Relaxed surfaces of Pt5Ag6 (C2/m)

Miller indices refer to the conventional cell with roughly a = 19.2 Å, b = 2.8 Å, c = 7.0 Å, beta = 104.5°. A slab's termination, or an adsorbate's site, needn't be the most stable one. Unless it was free, the lattice is the bulk crystal's, which may come from another functional.

A (80-1) slab with C added as an adsorbate (Ag48CPt40), relaxed in r2SCAN with the first 44 atoms held:
89
Lattice="5.5859 0 0 1.3965 27.1116 0 0 0 21.6138" pbc="T T F"
Ag 1.396 12.329 5.843
Ag 4.189 12.329 5.843
Ag 2.793 14.889 5.773
Ag 5.586 14.889 5.773
Ag 1.396 27.051 5.806
Ag 4.189 27.051 5.806
Ag 1.396 2.567 5.932
Ag 4.189 2.567 5.932
Ag 2.793 24.368 5.916
Ag 5.586 24.368 5.916
Ag 2.793 9.731 5.985
Ag 5.586 9.731 5.985
Pt 2.793 5.025 6.148
Pt 5.586 5.025 6.148
Pt 1.396 21.889 6.141
Pt 4.189 21.889 6.141
Pt 1.396 7.277 6.174
Pt 4.189 7.277 6.174
Pt 2.793 19.613 6.218
Pt 5.586 19.613 6.218
Pt 1.396 17.335 6.264
Pt 4.189 17.335 6.264
Pt 1.396 0.722 8.146
Pt 4.189 0.722 8.146
Pt 2.793 13.158 8.207
Pt 5.586 13.158 8.207
Pt 1.396 15.471 8.224
Pt 4.189 15.471 8.224
Pt 1.396 25.491 8.174
Pt 4.189 25.491 8.174
Pt 1.396 10.833 8.256
Pt 4.189 10.833 8.256
Ag 2.793 3.26 8.359
Ag 5.586 3.26 8.359
Ag 2.793 23.005 8.382
Ag 5.586 23.005 8.382
Ag 1.396 5.762 8.534
Ag 4.189 5.762 8.534
Ag 2.793 8.336 8.454
Ag 5.586 8.336 8.454
Ag 2.793 18.007 8.618
Ag 5.586 18.007 8.618
Ag 1.396 20.502 8.583
Ag 4.189 20.502 8.583
Ag 2.789 1.594 10.496
Ag 5.583 1.594 10.496
Ag 2.79 26.219 10.531
Ag 5.584 26.22 10.533
Ag 2.787 11.21 10.649
Ag 5.586 11.211 10.649
Ag 1.397 13.844 10.601
Ag 4.19 13.81 10.621
Ag 1.395 23.733 10.735
Ag 4.187 23.736 10.734
Ag 2.791 16.358 10.758
Ag 5.587 16.359 10.758
Pt 1.395 4.113 10.893
Pt 4.19 4.112 10.896
Pt 2.792 6.414 10.912
Pt 5.58 6.415 10.912
Pt 1.394 8.716 10.874
Pt 4.188 8.732 10.88
Pt 2.794 21.261 10.932
Pt 5.584 21.263 10.931
Pt 1.393 18.92 10.957
Pt 4.186 18.914 10.953
Pt 1.391 2.26 12.858
Pt 4.184 2.258 12.856
Pt 1.387 12.243 12.889
Pt 4.18 27.097 12.891
Pt 6.979 27.098 12.894
Pt 4.18 12.027 12.974
Pt 2.73 14.719 13.041
Pt 5.663 14.719 13.037
Pt 2.784 24.83 12.983
Pt 5.58 24.831 12.984
Ag 2.759 9.702 13.168
Ag 5.609 9.705 13.168
Ag 1.398 17.203 13.203
Ag 4.19 17.172 13.19
Ag 1.389 22.375 13.213
Ag 4.182 22.376 13.213
Ag 1.392 7.17 13.304
Ag 4.185 7.19 13.303
Ag 2.792 19.751 13.31
Ag 5.581 19.753 13.309
Ag 2.791 4.667 13.369
Ag 5.582 4.668 13.369
C 4.198 13.737 13.709

A (80-1) slab with C added as an adsorbate (Ag48CPt40), relaxed in r2SCAN with the first 44 atoms held:
89
Lattice="5.5859 0 0 1.3965 27.1116 0 0 0 21.6138" pbc="T T F"
Ag 1.396 12.329 5.843
Ag 4.189 12.329 5.843
Ag 2.793 14.889 5.773
Ag 5.586 14.889 5.773
Ag 1.396 27.051 5.806
Ag 4.189 27.051 5.806
Ag 1.396 2.567 5.932
Ag 4.189 2.567 5.932
Ag 2.793 24.368 5.916
Ag 5.586 24.368 5.916
Ag 2.793 9.731 5.985
Ag 5.586 9.731 5.985
Pt 2.793 5.025 6.148
Pt 5.586 5.025 6.148
Pt 1.396 21.889 6.141
Pt 4.189 21.889 6.141
Pt 1.396 7.277 6.174
Pt 4.189 7.277 6.174
Pt 2.793 19.613 6.218
Pt 5.586 19.613 6.218
Pt 1.396 17.335 6.264
Pt 4.189 17.335 6.264
Pt 1.396 0.722 8.146
Pt 4.189 0.722 8.146
Pt 2.793 13.158 8.207
Pt 5.586 13.158 8.207
Pt 1.396 15.471 8.224
Pt 4.189 15.471 8.224
Pt 1.396 25.491 8.174
Pt 4.189 25.491 8.174
Pt 1.396 10.833 8.256
Pt 4.189 10.833 8.256
Ag 2.793 3.26 8.359
Ag 5.586 3.26 8.359
Ag 2.793 23.005 8.382
Ag 5.586 23.005 8.382
Ag 1.396 5.762 8.534
Ag 4.189 5.762 8.534
Ag 2.793 8.336 8.454
Ag 5.586 8.336 8.454
Ag 2.793 18.007 8.618
Ag 5.586 18.007 8.618
Ag 1.396 20.502 8.583
Ag 4.189 20.502 8.583
Ag 2.789 1.589 10.494
Ag 5.582 1.59 10.495
Ag 2.79 26.214 10.531
Ag 5.583 26.215 10.533
Ag 1.394 13.818 10.624
Ag 4.197 13.817 10.623
Ag 2.79 11.209 10.66
Ag 5.582 11.214 10.654
Ag 5.587 16.367 10.732
Ag 1.395 23.729 10.734
Ag 4.189 23.728 10.734
Ag 2.793 16.352 10.76
Pt 1.395 4.109 10.894
Pt 4.184 4.106 10.894
Pt 2.788 6.407 10.912
Pt 5.581 6.409 10.91
Pt 1.392 8.719 10.865
Pt 4.187 8.718 10.867
Pt 2.794 21.258 10.925
Pt 5.586 21.255 10.934
Pt 1.398 18.914 10.962
Pt 4.186 18.911 10.963
Pt 1.391 2.253 12.854
Pt 4.183 2.251 12.856
Pt 2.803 14.637 12.935
Pt 4.182 27.092 12.894
Pt 6.98 27.093 12.893
Pt 1.458 12.132 13.013
Pt 4.099 12.132 13.015
Pt 2.788 24.825 12.982
Pt 5.58 24.826 12.982
Ag 5.576 9.715 13.144
Pt 5.601 14.874 13.055
Ag 2.783 9.672 13.161
Ag 1.427 17.21 13.192
Ag 4.171 17.201 13.192
Ag 1.391 22.374 13.214
Ag 4.184 22.373 13.213
Ag 1.387 7.169 13.295
Ag 4.184 7.168 13.297
Ag 5.586 19.748 13.32
Ag 2.794 19.773 13.317
Ag 2.788 4.659 13.371
Ag 5.58 4.657 13.371
C 5.57 13.12 13.653

A (80-1) slab with O added as an adsorbate (Ag48OPt40), relaxed in r2SCAN with the first 44 atoms held:
89
Lattice="5.5859 0 0 1.3965 27.1116 0 0 0 21.6138" pbc="T T F"
Ag 1.396 12.329 5.843
Ag 4.189 12.329 5.843
Ag 2.793 14.889 5.773
Ag 5.586 14.889 5.773
Ag 1.396 27.051 5.806
Ag 4.189 27.051 5.806
Ag 1.396 2.567 5.932
Ag 4.189 2.567 5.932
Ag 2.793 24.368 5.916
Ag 5.586 24.368 5.916
Ag 2.793 9.731 5.985
Ag 5.586 9.731 5.985
Pt 2.793 5.025 6.148
Pt 5.586 5.025 6.148
Pt 1.396 21.889 6.141
Pt 4.189 21.889 6.141
Pt 1.396 7.277 6.174
Pt 4.189 7.277 6.174
Pt 2.793 19.613 6.218
Pt 5.586 19.613 6.218
Pt 1.396 17.335 6.264
Pt 4.189 17.335 6.264
Pt 1.396 0.722 8.146
Pt 4.189 0.722 8.146
Pt 2.793 13.158 8.207
Pt 5.586 13.158 8.207
Pt 1.396 15.471 8.224
Pt 4.189 15.471 8.224
Pt 1.396 25.491 8.174
Pt 4.189 25.491 8.174
Pt 1.396 10.833 8.256
Pt 4.189 10.833 8.256
Ag 2.793 3.26 8.359
Ag 5.586 3.26 8.359
Ag 2.793 23.005 8.382
Ag 5.586 23.005 8.382
Ag 1.396 5.762 8.534
Ag 4.189 5.762 8.534
Ag 2.793 8.336 8.454
Ag 5.586 8.336 8.454
Ag 2.793 18.007 8.618
Ag 5.586 18.007 8.618
Ag 1.396 20.502 8.583
Ag 4.189 20.502 8.583
Ag 2.79 1.609 10.499
Ag 5.583 1.609 10.499
Ag 2.791 26.235 10.532
Ag 5.585 26.234 10.531
Ag 2.793 11.239 10.638
Ag 5.582 11.239 10.639
Ag 1.394 13.837 10.625
Ag 4.187 13.849 10.603
Ag 1.396 23.744 10.73
Ag 4.188 23.752 10.727
Ag 2.786 16.332 10.754
Ag 5.585 16.332 10.754
Pt 1.394 4.13 10.893
Pt 4.187 4.134 10.891
Pt 2.79 6.433 10.914
Pt 5.583 6.433 10.914
Pt 1.395 8.746 10.865
Pt 4.187 8.748 10.86
Pt 2.795 21.268 10.922
Pt 5.583 21.271 10.919
Pt 1.392 18.927 10.956
Pt 4.186 18.91 10.974
Pt 2.789 0.014 12.894
Pt 5.579 0.015 12.895
Pt 1.393 2.289 12.859
Pt 4.184 2.292 12.858
Pt 1.394 12.217 12.892
Pt 4.185 12.268 12.885
Pt 2.787 24.856 12.98
Pt 5.58 24.856 12.981
Ag 2.794 9.816 13.129
Ag 5.578 9.817 13.129
Pt 2.884 14.526 13.113
Pt 5.49 14.525 13.112
Ag 4.184 17.09 13.129
Ag 1.389 17.275 13.109
Ag 1.391 22.399 13.203
Ag 4.184 22.4 13.203
Ag 1.393 7.251 13.292
Ag 4.186 7.261 13.291
Ag 2.796 19.777 13.308
Ag 5.574 19.782 13.307
Ag 2.789 4.716 13.357
Ag 5.582 4.715 13.357
O 1.395 15.333 14.141

A (80-1) slab with O added as an adsorbate (Ag48OPt40), relaxed in r2SCAN with the first 44 atoms held:
89
Lattice="5.5859 0 0 1.3965 27.1116 0 0 0 21.6138" pbc="T T F"
Ag 1.396 12.329 5.843
Ag 4.189 12.329 5.843
Ag 2.793 14.889 5.773
Ag 5.586 14.889 5.773
Ag 1.396 27.051 5.806
Ag 4.189 27.051 5.806
Ag 1.396 2.567 5.932
Ag 4.189 2.567 5.932
Ag 2.793 24.368 5.916
Ag 5.586 24.368 5.916
Ag 2.793 9.731 5.985
Ag 5.586 9.731 5.985
Pt 2.793 5.025 6.148
Pt 5.586 5.025 6.148
Pt 1.396 21.889 6.141
Pt 4.189 21.889 6.141
Pt 1.396 7.277 6.174
Pt 4.189 7.277 6.174
Pt 2.793 19.613 6.218
Pt 5.586 19.613 6.218
Pt 1.396 17.335 6.264
Pt 4.189 17.335 6.264
Pt 1.396 0.722 8.146
Pt 4.189 0.722 8.146
Pt 2.793 13.158 8.207
Pt 5.586 13.158 8.207
Pt 1.396 15.471 8.224
Pt 4.189 15.471 8.224
Pt 1.396 25.491 8.174
Pt 4.189 25.491 8.174
Pt 1.396 10.833 8.256
Pt 4.189 10.833 8.256
Ag 2.793 3.26 8.359
Ag 5.586 3.26 8.359
Ag 2.793 23.005 8.382
Ag 5.586 23.005 8.382
Ag 1.396 5.762 8.534
Ag 4.189 5.762 8.534
Ag 2.793 8.336 8.454
Ag 5.586 8.336 8.454
Ag 2.793 18.007 8.618
Ag 5.586 18.007 8.618
Ag 1.396 20.502 8.583
Ag 4.189 20.502 8.583
Ag 2.79 1.609 10.484
Ag 5.583 1.609 10.484
Ag 1.394 13.84 10.582
Ag 4.187 13.841 10.582
Ag 2.787 26.185 10.557
Ag 5.59 26.185 10.558
Ag 2.791 11.278 10.657
Ag 5.584 11.278 10.659
Ag 2.789 16.33 10.745
Ag 5.585 16.33 10.744
Ag 1.396 23.692 10.811
Ag 4.189 23.723 10.765
Pt 1.395 4.166 10.883
Pt 4.189 4.166 10.882
Pt 2.792 6.476 10.899
Pt 5.583 6.472 10.903
Pt 1.395 8.793 10.856
Pt 4.189 8.795 10.856
Pt 2.803 21.211 10.923
Pt 5.576 21.212 10.922
Pt 1.393 18.871 10.96
Pt 4.186 18.86 10.959
Pt 2.789 0.06 12.843
Pt 1.4 2.346 12.837
Pt 4.177 2.348 12.838
Pt 5.581 0.107 12.869
Pt 1.393 12.323 12.946
Pt 4.185 12.323 12.946
Pt 2.791 14.567 12.975
Pt 5.583 14.568 12.973
Ag 2.79 9.879 13.132
Ag 5.582 9.88 13.134
Ag 1.394 17.007 13.175
Ag 4.186 17.006 13.177
Ag 1.395 22.086 13.208
Ag 4.186 22.323 13.183
Pt 2.87 24.908 13.167
Pt 5.499 24.909 13.168
Ag 2.79 4.767 13.346
Ag 1.395 7.307 13.274
Ag 4.186 7.307 13.275
Ag 2.799 19.586 13.303
Ag 5.573 19.589 13.303
Ag 5.582 4.77 13.351
O 1.39 24.084 14.196

A (80-1) slab with OH added as an adsorbate (Ag48HOPt40), relaxed in r2SCAN with the first 44 atoms held:
90
Lattice="5.5859 0 0 1.3965 27.1116 0 0 0 21.6138" pbc="T T F"
Ag 1.396 12.329 5.843
Ag 4.189 12.329 5.843
Ag 2.793 14.889 5.773
Ag 5.586 14.889 5.773
Ag 1.396 27.051 5.806
Ag 4.189 27.051 5.806
Ag 1.396 2.567 5.932
Ag 4.189 2.567 5.932
Ag 2.793 24.368 5.916
Ag 5.586 24.368 5.916
Ag 2.793 9.731 5.985
Ag 5.586 9.731 5.985
Pt 2.793 5.025 6.148
Pt 5.586 5.025 6.148
Pt 1.396 21.889 6.141
Pt 4.189 21.889 6.141
Pt 1.396 7.277 6.174
Pt 4.189 7.277 6.174
Pt 2.793 19.613 6.218
Pt 5.586 19.613 6.218
Pt 1.396 17.335 6.264
Pt 4.189 17.335 6.264
Pt 1.396 0.722 8.146
Pt 4.189 0.722 8.146
Pt 2.793 13.158 8.207
Pt 5.586 13.158 8.207
Pt 1.396 15.471 8.224
Pt 4.189 15.471 8.224
Pt 1.396 25.491 8.174
Pt 4.189 25.491 8.174
Pt 1.396 10.833 8.256
Pt 4.189 10.833 8.256
Ag 2.793 3.26 8.359
Ag 5.586 3.26 8.359
Ag 2.793 23.005 8.382
Ag 5.586 23.005 8.382
Ag 1.396 5.762 8.534
Ag 4.189 5.762 8.534
Ag 2.793 8.336 8.454
Ag 5.586 8.336 8.454
Ag 2.793 18.007 8.618
Ag 5.586 18.007 8.618
Ag 1.396 20.502 8.583
Ag 4.189 20.502 8.583
Ag 2.79 1.613 10.5
Ag 5.583 1.614 10.501
Ag 2.789 26.228 10.521
Ag 5.588 26.229 10.521
Ag 1.394 13.815 10.58
Ag 4.187 13.814 10.579
Ag 2.79 11.244 10.661
Ag 5.583 11.244 10.66
Ag 2.792 16.314 10.726
Ag 5.582 16.315 10.727
Ag 4.19 23.728 10.702
Ag 1.397 23.683 10.775
Pt 1.394 4.142 10.89
Pt 4.187 4.143 10.889
Pt 2.79 6.446 10.91
Pt 5.583 6.446 10.91
Pt 1.395 8.76 10.862
Pt 4.188 8.761 10.862
Pt 1.392 18.876 10.95
Pt 4.185 18.866 11.003
Pt 2.784 21.211 10.973
Pt 5.597 21.211 10.976
Pt 2.785 0.04 12.89
Pt 5.579 0.038 12.889
Pt 1.39 2.315 12.861
Pt 4.183 2.315 12.859
Pt 1.391 12.28 12.943
Pt 4.185 12.282 12.943
Pt 2.791 14.525 12.966
Pt 5.583 14.525 12.966
Pt 2.792 24.89 12.952
Pt 5.572 24.891 12.952
Ag 2.788 9.843 13.142
Ag 5.581 9.843 13.142
Ag 1.394 16.954 13.126
Ag 4.183 22.411 13.131
Ag 4.187 16.951 13.158
Ag 1.392 7.275 13.285
Ag 4.185 7.275 13.284
Ag 2.831 19.521 13.33
Ag 5.544 19.52 13.33
Ag 2.788 4.737 13.355
Ag 5.581 4.738 13.356
Ag 1.39 22.503 13.351
O 1.396 20.613 14.657
H 1.396 20.574 15.618

A (80-1) slab with OH added as an adsorbate (Ag48HOPt40), relaxed in r2SCAN with the first 44 atoms held:
90
Lattice="5.5859 0 0 1.3965 27.1116 0 0 0 21.6138" pbc="T T F"
Ag 1.396 12.329 5.843
Ag 4.189 12.329 5.843
Ag 2.793 14.889 5.773
Ag 5.586 14.889 5.773
Ag 1.396 27.051 5.806
Ag 4.189 27.051 5.806
Ag 1.396 2.567 5.932
Ag 4.189 2.567 5.932
Ag 2.793 24.368 5.916
Ag 5.586 24.368 5.916
Ag 2.793 9.731 5.985
Ag 5.586 9.731 5.985
Pt 2.793 5.025 6.148
Pt 5.586 5.025 6.148
Pt 1.396 21.889 6.141
Pt 4.189 21.889 6.141
Pt 1.396 7.277 6.174
Pt 4.189 7.277 6.174
Pt 2.793 19.613 6.218
Pt 5.586 19.613 6.218
Pt 1.396 17.335 6.264
Pt 4.189 17.335 6.264
Pt 1.396 0.722 8.146
Pt 4.189 0.722 8.146
Pt 2.793 13.158 8.207
Pt 5.586 13.158 8.207
Pt 1.396 15.471 8.224
Pt 4.189 15.471 8.224
Pt 1.396 25.491 8.174
Pt 4.189 25.491 8.174
Pt 1.396 10.833 8.256
Pt 4.189 10.833 8.256
Ag 2.793 3.26 8.359
Ag 5.586 3.26 8.359
Ag 2.793 23.005 8.382
Ag 5.586 23.005 8.382
Ag 1.396 5.762 8.534
Ag 4.189 5.762 8.534
Ag 2.793 8.336 8.454
Ag 5.586 8.336 8.454
Ag 2.793 18.007 8.618
Ag 5.586 18.007 8.618
Ag 1.396 20.502 8.583
Ag 4.189 20.502 8.583
Ag 2.788 1.613 10.501
Ag 5.58 1.613 10.501
Ag 2.791 26.226 10.517
Ag 5.583 26.224 10.517
Ag 1.393 13.821 10.58
Ag 4.186 13.821 10.58
Ag 2.789 11.248 10.661
Ag 5.582 11.248 10.66
Ag 2.789 16.321 10.735
Ag 5.582 16.323 10.737
Ag 1.393 23.693 10.752
Ag 4.19 23.693 10.752
Pt 1.392 4.146 10.892
Pt 4.185 4.144 10.888
Pt 2.789 6.448 10.912
Pt 5.581 6.449 10.913
Pt 1.393 8.763 10.864
Pt 4.186 8.764 10.861
Pt 1.394 18.88 10.967
Pt 4.182 18.88 10.967
Pt 2.793 21.217 11.013
Pt 5.585 21.212 10.966
Pt 2.777 0.047 12.888
Pt 5.58 0.048 12.889
Pt 1.387 2.317 12.858
Pt 4.18 2.318 12.863
Pt 1.389 12.288 12.941
Pt 4.183 12.289 12.942
Pt 2.782 24.884 12.936
Pt 2.787 14.532 12.966
Pt 5.58 14.535 12.965
Pt 5.575 24.907 12.95
Ag 2.787 9.85 13.144
Ag 5.58 9.849 13.144
Ag 1.398 16.961 13.161
Ag 4.177 16.961 13.16
Ag 1.39 7.28 13.287
Ag 4.183 7.282 13.287
Ag 5.581 19.437 13.349
Ag 2.788 19.573 13.32
Ag 1.411 22.456 13.283
Ag 4.154 22.457 13.286
Ag 2.786 4.742 13.358
Ag 5.577 4.742 13.358
O 5.573 21.243 14.638
H 5.573 21.311 15.598

A (80-1) slab with O2H added as an adsorbate (Ag48HO2Pt40), relaxed in r2SCAN with the first 44 atoms held:
91
Lattice="5.5859 0 0 1.3965 27.1116 0 0 0 21.6138" pbc="T T F"
Ag 1.396 12.329 5.843
Ag 4.189 12.329 5.843
Ag 2.793 14.889 5.773
Ag 5.586 14.889 5.773
Ag 1.396 27.051 5.806
Ag 4.189 27.051 5.806
Ag 1.396 2.567 5.932
Ag 4.189 2.567 5.932
Ag 2.793 24.368 5.916
Ag 5.586 24.368 5.916
Ag 2.793 9.731 5.985
Ag 5.586 9.731 5.985
Pt 2.793 5.025 6.148
Pt 5.586 5.025 6.148
Pt 1.396 21.889 6.141
Pt 4.189 21.889 6.141
Pt 1.396 7.277 6.174
Pt 4.189 7.277 6.174
Pt 2.793 19.613 6.218
Pt 5.586 19.613 6.218
Pt 1.396 17.335 6.264
Pt 4.189 17.335 6.264
Pt 1.396 0.722 8.146
Pt 4.189 0.722 8.146
Pt 2.793 13.158 8.207
Pt 5.586 13.158 8.207
Pt 1.396 15.471 8.224
Pt 4.189 15.471 8.224
Pt 1.396 25.491 8.174
Pt 4.189 25.491 8.174
Pt 1.396 10.833 8.256
Pt 4.189 10.833 8.256
Ag 2.793 3.26 8.359
Ag 5.586 3.26 8.359
Ag 2.793 23.005 8.382
Ag 5.586 23.005 8.382
Ag 1.396 5.762 8.534
Ag 4.189 5.762 8.534
Ag 2.793 8.336 8.454
Ag 5.586 8.336 8.454
Ag 2.793 18.007 8.618
Ag 5.586 18.007 8.618
Ag 1.396 20.502 8.583
Ag 4.189 20.502 8.583
Ag 2.789 1.611 10.501
Ag 5.582 1.611 10.501
Ag 2.79 26.229 10.523
Ag 5.586 26.229 10.524
Ag 1.395 13.816 10.58
Ag 4.188 13.815 10.579
Ag 2.79 11.242 10.662
Ag 5.583 11.242 10.661
Ag 2.794 16.32 10.73
Ag 5.581 16.319 10.729
Ag 1.396 23.704 10.742
Ag 4.189 23.724 10.711
Pt 1.394 4.139 10.892
Pt 4.187 4.14 10.892
Pt 2.79 6.442 10.913
Pt 5.583 6.442 10.914
Pt 1.394 8.756 10.865
Pt 4.188 8.757 10.865
Pt 1.392 18.872 10.951
Pt 4.187 18.878 11.018
Pt 2.788 21.213 10.977
Pt 5.592 21.215 10.973
Pt 2.783 0.033 12.893
Pt 5.577 0.028 12.891
Pt 1.388 2.305 12.861
Pt 4.182 2.304 12.86
Pt 1.391 12.281 12.943
Pt 4.185 12.282 12.943
Pt 2.793 14.524 12.964
Pt 5.583 14.524 12.964
Pt 2.787 24.877 12.955
Pt 5.571 24.877 12.958
Ag 2.788 9.842 13.144
Ag 5.581 9.841 13.144
Ag 1.395 16.953 13.125
Ag 4.19 16.956 13.161
Ag 1.382 22.437 13.232
Ag 4.179 22.403 13.154
Ag 1.391 7.271 13.289
Ag 4.184 7.271 13.289
Ag 2.822 19.552 13.337
Ag 5.567 19.575 13.336
Ag 2.787 4.73 13.358
Ag 5.58 4.73 13.358
O 1.41 19.872 15.04
O 1.528 21.299 15.379
H 6.402 21.393 16.027

A (80-1) slab with O2H added as an adsorbate (Ag48HO2Pt40), relaxed in r2SCAN with the first 44 atoms held:
91
Lattice="5.5859 0 0 1.3965 27.1116 0 0 0 21.6138" pbc="T T F"
Ag 1.396 12.329 5.843
Ag 4.189 12.329 5.843
Ag 2.793 14.889 5.773
Ag 5.586 14.889 5.773
Ag 1.396 27.051 5.806
Ag 4.189 27.051 5.806
Ag 1.396 2.567 5.932
Ag 4.189 2.567 5.932
Ag 2.793 24.368 5.916
Ag 5.586 24.368 5.916
Ag 2.793 9.731 5.985
Ag 5.586 9.731 5.985
Pt 2.793 5.025 6.148
Pt 5.586 5.025 6.148
Pt 1.396 21.889 6.141
Pt 4.189 21.889 6.141
Pt 1.396 7.277 6.174
Pt 4.189 7.277 6.174
Pt 2.793 19.613 6.218
Pt 5.586 19.613 6.218
Pt 1.396 17.335 6.264
Pt 4.189 17.335 6.264
Pt 1.396 0.722 8.146
Pt 4.189 0.722 8.146
Pt 2.793 13.158 8.207
Pt 5.586 13.158 8.207
Pt 1.396 15.471 8.224
Pt 4.189 15.471 8.224
Pt 1.396 25.491 8.174
Pt 4.189 25.491 8.174
Pt 1.396 10.833 8.256
Pt 4.189 10.833 8.256
Ag 2.793 3.26 8.359
Ag 5.586 3.26 8.359
Ag 2.793 23.005 8.382
Ag 5.586 23.005 8.382
Ag 1.396 5.762 8.534
Ag 4.189 5.762 8.534
Ag 2.793 8.336 8.454
Ag 5.586 8.336 8.454
Ag 2.793 18.007 8.618
Ag 5.586 18.007 8.618
Ag 1.396 20.502 8.583
Ag 4.189 20.502 8.583
Ag 2.79 1.608 10.499
Ag 5.583 1.608 10.499
Ag 2.792 26.228 10.529
Ag 5.585 26.228 10.529
Ag 1.396 13.82 10.575
Ag 4.189 13.822 10.574
Ag 2.791 11.242 10.661
Ag 5.584 11.242 10.661
Ag 2.787 16.336 10.747
Ag 5.59 16.335 10.746
Ag 1.397 23.728 10.716
Ag 4.189 23.723 10.725
Pt 1.395 4.135 10.892
Pt 4.188 4.135 10.892
Pt 2.79 6.438 10.914
Pt 5.584 6.439 10.913
Pt 1.395 8.753 10.865
Pt 4.188 8.753 10.866
Pt 1.389 18.876 10.968
Pt 4.184 18.89 11.018
Pt 2.79 21.225 10.954
Pt 5.588 21.227 10.951
Pt 2.786 0.017 12.893
Pt 5.579 0.017 12.894
Pt 1.39 2.293 12.859
Pt 4.184 2.293 12.858
Pt 1.394 12.281 12.941
Pt 4.187 12.277 12.941
Pt 5.583 14.521 12.95
Pt 2.798 14.522 12.952
Pt 2.787 24.86 12.969
Pt 5.576 24.86 12.97
Ag 2.79 9.839 13.143
Ag 5.584 9.839 13.144
Ag 4.194 16.979 13.134
Ag 1.401 16.953 13.192
Ag 1.39 22.42 13.178
Ag 4.181 22.393 13.188
Ag 1.393 7.265 13.289
Ag 4.186 7.265 13.289
Ag 2.804 19.687 13.332
Ag 5.552 19.712 13.332
Ag 2.789 4.72 13.357
Ag 5.582 4.721 13.358
O 1.385 19.486 15.056
O 1.256 18.061 15.407
H 1.941 17.976 16.085
